Relaxed structures: Pm-3m RuAl(100) on Fm-3m CoO(100)

2 cells of RuAl(100) on 1 of CoO(100), with [010] along [011]; the film is strained by +0.1% and +0.0% in the plane and +0.1% along its normal. The learned potential PET-MAD placed the film on the substrate, for up to three pairs of terminations. DFT then relaxed up to 6 Å on each side of the interface, with the rest of the substrate held and the rest of the film rigid, and the same atoms of each slab alone.

The interface (8 Al, 22 Co, 22 O and 8 Ru atoms), relaxed in r2SCAN+rVV10:
60
Lattice="2.9824 0 0 0 5.9572 0 0 0 48" pbc="T T F"
O 1.489 1.463 7.388
Co 2.98 2.953 7.406
O 1.489 4.442 7.388
Co 2.98 5.931 7.406
Co 1.489 1.463 9.486
O 2.98 2.952 9.504
Co 1.489 4.442 9.486
O 2.98 5.931 9.505
O 1.49 1.463 11.59
Co 2.981 2.952 11.573
O 1.49 4.441 11.59
Co 2.981 5.931 11.574
Co 1.491 1.463 13.666
O 0 2.952 13.666
Co 1.491 4.441 13.666
O 0 5.931 13.666
O 1.491 1.467 15.773
Co 0 2.956 15.773
O 1.491 4.445 15.773
Co 0 5.934 15.773
Co 1.491 1.47 17.881
O 0 2.96 17.881
Co 1.491 4.449 17.881
O 0 5.938 17.881
O 1.491 1.474 19.988
Co 0 2.963 19.988
O 1.491 4.453 19.988
Co 0 5.942 19.988
Co 1.491 1.478 22.096
O 0 2.967 22.096
Co 1.491 4.457 22.096
O 0 5.946 22.096
O 1.493 1.483 24.193
Co 0.002 2.969 24.219
O 1.493 4.461 24.193
Co 0.002 5.948 24.219
Co 1.494 1.479 26.283
O 0.003 2.971 26.332
Co 1.494 4.457 26.283
O 0.003 5.949 26.332
O 1.495 1.487 28.291
O 1.495 4.466 28.291
Co 0.004 2.974 28.618
Co 0.004 5.953 28.619
Ru 1.496 1.472 30.353
Ru 1.496 4.449 30.353
Al 0.005 2.961 31.823
Al 0.005 5.941 31.82
Ru 1.496 1.472 33.296
Ru 1.496 4.453 33.296
Al 0.005 2.963 34.808
Al 0.005 5.942 34.809
Ru 1.496 1.474 36.302
Ru 1.496 4.452 36.302
Al 0.006 2.963 37.75
Al 0.006 5.942 37.75
Ru 1.497 1.472 39.308
Ru 1.497 4.451 39.308
Al 0.006 2.965 40.572
Al 0.006 5.943 40.572

The slab of Fm-3m CoO(100) alone (22 Co and 22 O atoms), relaxed in r2SCAN+rVV10:
44
Lattice="2.9824 0 0 0 5.9572 0 0 0 34.56" pbc="T T F"
O 1.489 1.463 6.788
Co 2.98 2.953 6.805
O 1.489 4.442 6.788
Co 2.98 5.931 6.806
Co 1.489 1.463 8.886
O 2.98 2.952 8.904
Co 1.489 4.442 8.886
O 2.98 5.931 8.905
O 1.49 1.463 10.99
Co 2.981 2.952 10.973
O 1.49 4.441 10.99
Co 2.981 5.931 10.974
Co 1.491 1.463 13.066
O 0 2.952 13.066
Co 1.491 4.441 13.066
O 0 5.931 13.066
O 1.491 1.467 15.173
Co 0 2.956 15.173
O 1.491 4.445 15.173
Co 0 5.934 15.173
Co 1.491 1.47 17.281
O 0 2.96 17.281
Co 1.491 4.449 17.281
O 0 5.938 17.281
O 1.491 1.474 19.388
Co 0 2.963 19.388
O 1.491 4.453 19.388
Co 0 5.942 19.388
Co 1.491 1.478 21.496
O 0 2.967 21.496
Co 1.491 4.457 21.496
O 0 5.946 21.496
O 1.492 1.476 23.593
Co 0.001 2.965 23.594
O 1.492 4.455 23.593
Co 0.001 5.943 23.595
Co 1.493 1.472 25.705
O 0.002 2.958 25.686
Co 1.493 4.451 25.705
O 0.002 5.937 25.686
Co 0.003 0.017 27.78
O 1.494 1.486 27.801
Co 0.003 2.995 27.78
O 1.494 4.465 27.801

The strained slab of Pm-3m RuAl(100) alone (8 Al and 8 Ru atoms), relaxed in r2SCAN+rVV10:
16
Lattice="2.9824 0 0 0 5.9572 0 0 0 24" pbc="T T F"
Ru 1.496 1.289 6.956
Ru 1.496 4.642 6.956
Al 0.004 2.966 8.269
Al 0.005 5.944 8.506
Ru 1.496 1.516 9.831
Ru 1.496 4.415 9.831
Al 0.005 2.965 11.347
Al 0.004 5.944 11.317
Ru 1.496 1.476 12.799
Ru 1.496 4.455 12.799
Al 0.005 2.965 14.247
Al 0.005 5.944 14.247
Ru 1.496 1.475 15.804
Ru 1.496 4.453 15.804
Al 0.005 2.967 17.069
Al 0.005 5.945 17.069

The interface (8 Al, 22 Co, 22 O and 8 Ru atoms), relaxed in r2SCAN+rVV10:
60
Lattice="2.9824 0 0 0 5.9572 0 0 0 46.08" pbc="T T F"
O 1.489 1.463 6.546
O 1.489 4.442 6.546
Co 2.98 2.953 6.563
Co 2.98 5.931 6.564
Co 1.489 1.463 8.644
Co 1.489 4.442 8.644
O 2.98 2.952 8.662
O 2.98 5.931 8.663
O 1.49 1.463 10.748
Co 2.981 2.952 10.731
O 1.49 4.441 10.748
Co 2.981 5.931 10.732
Co 1.491 1.463 12.824
O 0 2.952 12.824
Co 1.491 4.441 12.824
O 0 5.931 12.824
O 1.491 1.467 14.931
Co 0 2.956 14.931
O 1.491 4.445 14.931
Co 0 5.934 14.931
Co 1.491 1.47 17.039
O 0 2.96 17.039
Co 1.491 4.449 17.039
O 0 5.938 17.039
O 1.491 1.474 19.146
Co 0 2.963 19.146
O 1.491 4.453 19.146
Co 0 5.942 19.146
Co 1.491 1.478 21.254
O 0 2.967 21.254
Co 1.491 4.457 21.254
O 0 5.946 21.254
O 1.492 1.481 23.35
O 1.492 4.46 23.349
Co 0.001 2.97 23.36
Co 0.001 5.949 23.36
Co 1.493 1.478 25.436
Co 1.493 4.458 25.436
O 0.002 2.969 25.471
O 0.002 5.948 25.473
O 1.494 1.483 27.545
O 1.494 4.454 27.544
Co 0.003 2.966 27.645
Co 0.003 5.944 27.65
Al 1.495 1.477 29.393
Al 1.495 4.459 29.393
Ru 0.003 2.967 30.728
Ru 0.003 5.946 30.729
Al 1.495 1.477 32.249
Al 1.495 4.457 32.249
Ru 0.004 2.967 33.745
Ru 0.004 5.946 33.743
Al 1.495 1.478 35.206
Al 1.495 4.456 35.206
Ru 0.005 2.968 36.698
Ru 0.005 5.946 36.698
Al 1.497 1.479 38.169
Al 1.497 4.457 38.169
Ru 0.006 2.969 39.561
Ru 0.006 5.947 39.561

The strained slab of Pm-3m RuAl(100) alone (8 Al and 8 Ru atoms), relaxed in r2SCAN+rVV10:
16
Lattice="2.9824 0 0 0 5.9572 0 0 0 24" pbc="T T F"
Al 1.494 1.477 6.961
Al 1.494 4.455 6.961
Ru 0.003 2.966 8.186
Ru 0.003 5.945 8.186
Al 1.494 1.477 9.754
Al 1.494 4.455 9.754
Ru 0.002 2.966 11.232
Ru 0.002 5.944 11.232
Al 1.493 1.476 12.694
Al 1.493 4.455 12.694
Ru 0.004 2.967 14.187
Ru 0.004 5.945 14.187
Al 1.495 1.478 15.658
Al 1.495 4.456 15.658
Ru 0.005 2.968 17.05
Ru 0.005 5.946 17.05
